Relaxed structures: P42/mnm TaO2(110) on Cmc21 Mg2PN3(100)

4 cells of TaO2(110) on 3 of Mg2PN3(100), with [001] along [010]; the film is strained by +0.5% and −1.2% in the plane and +0.5% along its normal. The learned potential PET-MAD placed the film on the substrate, for up to three pairs of terminations. DFT then relaxed up to 6 Å on each side of the interface, with the rest of the substrate held and the rest of the film rigid, and the same atoms of each slab alone.

The interface (48 Mg, 72 N, 64 O, 24 P and 32 Ta atoms), relaxed in r2SCAN+rVV10:
240
Lattice="0 5.6369 0 -14.0598 0 0 0 0 46.08" pbc="T T F"
Mg -11.679 1.897 6.736
Mg -6.992 1.897 6.736
Mg -2.306 1.897 6.736
Mg -14.022 3.744 6.737
Mg -9.336 3.744 6.737
Mg -4.649 3.744 6.737
N -9.588 1.73 6.84
N -4.902 1.73 6.84
N -0.215 1.73 6.84
N -11.931 3.909 6.841
N -7.245 3.909 6.841
N -2.558 3.909 6.841
N -12.289 0.615 8.23
N -7.603 0.615 8.23
N -2.916 0.615 8.23
P -13.956 0.933 8.206
P -9.27 0.933 8.206
P -4.583 0.933 8.206
P -11.613 4.706 8.208
P -6.926 4.706 8.208
P -2.24 4.706 8.208
N -9.947 5.025 8.231
N -5.26 5.025 8.231
N -0.573 5.025 8.231
N -9.604 1.713 9.596
N -4.918 1.713 9.596
N -0.231 1.713 9.596
N -11.948 3.925 9.596
N -7.262 3.925 9.596
N -2.575 3.925 9.596
Mg -11.725 1.876 9.824
Mg -7.039 1.876 9.824
Mg -2.352 1.876 9.824
Mg -9.382 3.761 9.822
Mg -4.696 3.761 9.822
Mg -0.009 3.761 9.822
Mg -9.38 0.936 11.498
Mg -4.694 0.936 11.498
Mg -0.007 0.936 11.498
Mg -11.724 4.701 11.498
Mg -7.037 4.701 11.498
Mg -2.35 4.701 11.498
N -11.953 1.11 11.72
N -7.266 1.11 11.72
N -2.58 1.11 11.72
N -9.61 4.527 11.72
N -4.923 4.527 11.72
N -0.237 4.527 11.72
P -11.616 1.905 13.083
P -6.929 1.905 13.083
P -2.243 1.905 13.083
N -9.953 2.199 13.083
N -5.267 2.199 13.083
N -0.58 2.199 13.083
N -12.296 3.438 13.083
N -7.61 3.438 13.083
N -2.923 3.438 13.083
P -13.959 3.732 13.083
P -9.273 3.732 13.083
P -4.586 3.732 13.083
N -11.953 1.11 14.446
N -7.266 1.11 14.446
N -2.58 1.11 14.446
N -9.61 4.527 14.446
N -4.923 4.527 14.446
N -0.237 4.527 14.446
Mg -9.38 0.936 14.668
Mg -4.694 0.936 14.668
Mg -0.007 0.936 14.668
Mg -11.724 4.701 14.668
Mg -7.037 4.701 14.668
Mg -2.35 4.701 14.668
Mg -11.724 1.882 16.347
Mg -7.037 1.882 16.347
Mg -2.35 1.882 16.347
Mg -9.38 3.755 16.347
Mg -4.694 3.755 16.347
Mg -0.007 3.755 16.347
N -9.61 1.709 16.57
N -4.923 1.709 16.57
N -0.237 1.709 16.57
N -11.953 3.928 16.57
N -7.266 3.928 16.57
N -2.58 3.928 16.57
N -12.296 0.62 17.933
N -7.61 0.62 17.933
N -2.923 0.62 17.933
P -13.959 0.913 17.933
P -9.273 0.913 17.933
P -4.586 0.913 17.933
P -11.616 4.724 17.933
P -6.929 4.724 17.933
P -2.243 4.724 17.933
N -9.953 5.017 17.933
N -5.267 5.017 17.933
N -0.58 5.017 17.933
N -9.61 1.709 19.296
N -4.923 1.709 19.296
N -0.237 1.709 19.296
N -11.953 3.928 19.296
N -7.266 3.928 19.296
N -2.58 3.928 19.296
Mg -11.73 1.886 19.501
Mg -7.02 1.909 19.465
Mg -14.033 3.736 19.483
Mg -4.693 3.748 19.48
Mg -2.373 1.864 19.565
Mg -9.421 3.783 19.586
Mg -0.031 0.94 21.248
Mg -9.32 0.976 21.153
Mg -7.028 4.719 21.183
Mg -2.274 4.653 21.185
Mg -4.749 0.921 21.256
N -7.208 1.152 21.314
N -4.945 4.5 21.317
Mg -11.809 4.725 21.277
N -12.028 1.183 21.367
N -0.155 4.455 21.357
N -9.652 4.65 21.593
N -2.603 0.977 21.718
P -11.591 1.891 22.747
P -6.968 1.901 22.729
N -9.942 2.246 22.67
N -2.935 3.419 22.715
P -4.591 3.785 22.713
N -5.303 2.259 22.811
N -7.612 3.453 22.757
P -14.015 3.781 22.834
P -2.236 1.967 22.944
N -0.6 2.196 22.918
N -12.342 3.419 22.946
P -9.261 3.738 22.89
N -11.681 0.91 24.004
N -7.378 1.007 23.981
N -4.75 4.742 23.975
N -0.526 4.74 23.959
Mg -9.451 0.804 24.107
Mg -2.558 4.901 24.157
Mg -13.742 0.897 24.341
Mg -6.981 4.667 24.318
Mg -5.037 1.045 24.428
N -9.509 4.372 24.407
Mg -11.596 4.571 24.471
N -2.623 1.429 24.598
O -12.788 4.596 26.049
O -13.37 1.75 26.056
O -5.732 1.741 26.102
O -6.295 4.595 26.134
Ta -2.509 1.529 26.573
O -1.209 3.147 27.122
O -3.802 3.157 27.105
O -4.026 0.323 27.329
O -0.984 0.312 27.318
O -10.946 0.385 27.263
O -8.107 0.396 27.339
Ta -9.519 4.417 27.332
Ta -12.947 0.374 27.433
O -11.143 3.124 27.36
O -7.915 3.111 27.441
Ta -13.192 3.186 27.355
Ta -5.878 3.177 27.399
Ta -6.124 0.376 27.49
Ta -9.536 1.873 27.624
Ta -2.504 4.635 27.57
O -13.105 1.811 28.876
O -5.921 1.827 28.91
O -13.087 4.603 28.872
O -5.939 4.578 28.901
O -9.556 4.629 29.296
O -2.513 1.817 29.357
O -2.516 4.685 29.448
O -9.564 1.839 29.488
Ta -9.611 0.319 30.918
O -11.598 0.443 30.881
O -4.439 0.361 30.934
O -0.44 0.383 30.913
O -7.605 0.465 30.867
Ta -2.422 0.539 30.897
Ta -6.003 1.72 30.931
Ta -13.067 1.926 30.911
Ta -2.585 3.13 30.888
O -11.471 3.184 30.901
O -7.476 3.204 30.895
Ta -9.459 3.332 30.93
O -4.566 3.264 30.93
O -0.575 3.293 30.907
Ta -13.046 4.543 30.916
Ta -6.02 4.741 30.931
O -9.541 1.831 32.444
O -2.511 1.831 32.444
O -9.541 4.65 32.444
O -2.511 4.65 32.444
O -13.052 1.832 32.928
O -6.022 1.832 32.928
O -13.052 4.65 32.928
O -6.022 4.65 32.928
Ta -13.058 0.422 34.389
Ta -6.028 0.422 34.389
Ta -13.058 3.24 34.389
Ta -6.028 3.24 34.389
O -11.062 0.419 34.544
O -8.024 0.419 34.524
O -4.033 0.419 34.544
O -0.994 0.419 34.524
Ta -9.543 1.83 34.468
Ta -2.513 1.83 34.468
O -11.062 3.237 34.544
O -8.024 3.237 34.524
O -4.033 3.237 34.544
O -0.994 3.237 34.524
Ta -9.543 4.649 34.468
Ta -2.513 4.649 34.468
O -13.072 1.833 35.947
O -6.042 1.833 35.947
O -13.072 4.651 35.947
O -6.042 4.651 35.947
O -9.517 1.828 36.618
O -2.487 1.828 36.618
O -9.517 4.647 36.618
O -2.487 4.647 36.618
Ta -13.027 1.82 37.791
Ta -5.997 1.82 37.791
Ta -13.027 4.638 37.791
Ta -5.997 4.638 37.791
Ta -9.501 0.418 38.114
Ta -2.471 0.418 38.114
Ta -9.501 3.237 38.114
Ta -2.471 3.237 38.114
O -11.601 0.414 38.228
O -4.571 0.414 38.228
O -11.601 3.232 38.228
O -4.571 3.232 38.228
O -7.419 0.414 38.256
O -0.389 0.414 38.256
O -7.419 3.232 38.256
O -0.389 3.232 38.256
O -9.528 1.827 39.385
O -2.498 1.827 39.385
O -9.528 4.646 39.385
O -2.498 4.646 39.385

The strained slab of P42/mnm TaO2(110) alone (64 O and 32 Ta atoms), relaxed in r2SCAN+rVV10:
96
Lattice="0 5.6369 0 -14.0598 0 0 0 0 26.88" pbc="T T F"
O -13.048 1.902 6.791
O -5.995 1.888 6.791
O -13.025 4.706 6.791
O -6.018 4.72 6.791
O -10.894 0.489 7.942
O -3.864 3.308 7.943
Ta -12.893 0.486 8.037
O -8.145 0.489 7.966
Ta -6.148 0.486 8.047
O -0.937 0.47 8.036
Ta -13.178 3.305 8.048
O -7.967 3.289 8.036
Ta -5.863 3.304 8.038
O -1.115 3.307 7.966
O -4.053 0.47 8.052
O -11.082 3.289 8.052
Ta -2.493 1.765 8.27
Ta -9.522 4.583 8.27
Ta -9.523 2.006 8.363
Ta -2.493 4.825 8.363
O -13.049 1.879 9.529
O -5.982 1.912 9.53
O -13.012 4.731 9.53
O -6.019 4.698 9.529
O -2.503 1.918 10.13
O -9.533 4.736 10.13
O -9.527 1.896 10.214
O -2.497 4.715 10.214
O -4.415 0.447 11.618
O -11.581 0.516 11.622
O -7.6 0.537 11.62
O -0.439 0.468 11.618
Ta -6.002 1.796 11.638
Ta -13.047 2.008 11.638
O -11.445 3.266 11.618
O -7.469 3.287 11.618
O -4.551 3.335 11.622
O -0.57 3.355 11.62
Ta -13.032 4.614 11.638
Ta -6.017 4.827 11.638
Ta -9.6 0.425 11.719
Ta -2.42 0.569 11.715
Ta -2.57 3.244 11.719
Ta -9.45 3.388 11.715
O -9.528 1.904 13.201
O -2.498 1.904 13.201
O -9.528 4.722 13.201
O -2.498 4.722 13.201
O -13.039 1.904 13.685
O -6.009 1.904 13.685
O -13.039 4.723 13.685
O -6.009 4.723 13.685
Ta -13.045 0.495 15.146
Ta -6.015 0.495 15.146
Ta -13.045 3.313 15.146
Ta -6.015 3.313 15.146
Ta -9.53 1.903 15.225
Ta -2.5 1.903 15.225
Ta -9.53 4.722 15.225
Ta -2.5 4.722 15.225
O -11.05 0.491 15.3
O -8.011 0.491 15.281
O -4.02 0.491 15.3
O -0.981 0.491 15.281
O -11.05 3.31 15.3
O -8.011 3.31 15.281
O -4.02 3.31 15.3
O -0.981 3.31 15.281
O -13.059 1.905 16.704
O -6.029 1.905 16.704
O -13.059 4.724 16.704
O -6.029 4.724 16.704
O -9.504 1.901 17.375
O -2.474 1.901 17.375
O -9.504 4.72 17.375
O -2.474 4.72 17.375
Ta -13.014 1.893 18.548
Ta -5.984 1.893 18.548
Ta -13.014 4.711 18.548
Ta -5.984 4.711 18.548
Ta -9.488 0.491 18.871
Ta -2.458 0.491 18.871
Ta -9.488 3.309 18.871
Ta -2.458 3.309 18.871
O -11.588 0.486 18.985
O -7.406 0.486 19.013
O -4.558 0.486 18.985
O -0.376 0.486 19.013
O -11.588 3.305 18.985
O -7.406 3.305 19.013
O -4.558 3.305 18.985
O -0.376 3.305 19.013
O -9.515 1.9 20.142
O -2.486 1.9 20.142
O -9.515 4.718 20.142
O -2.486 4.718 20.142
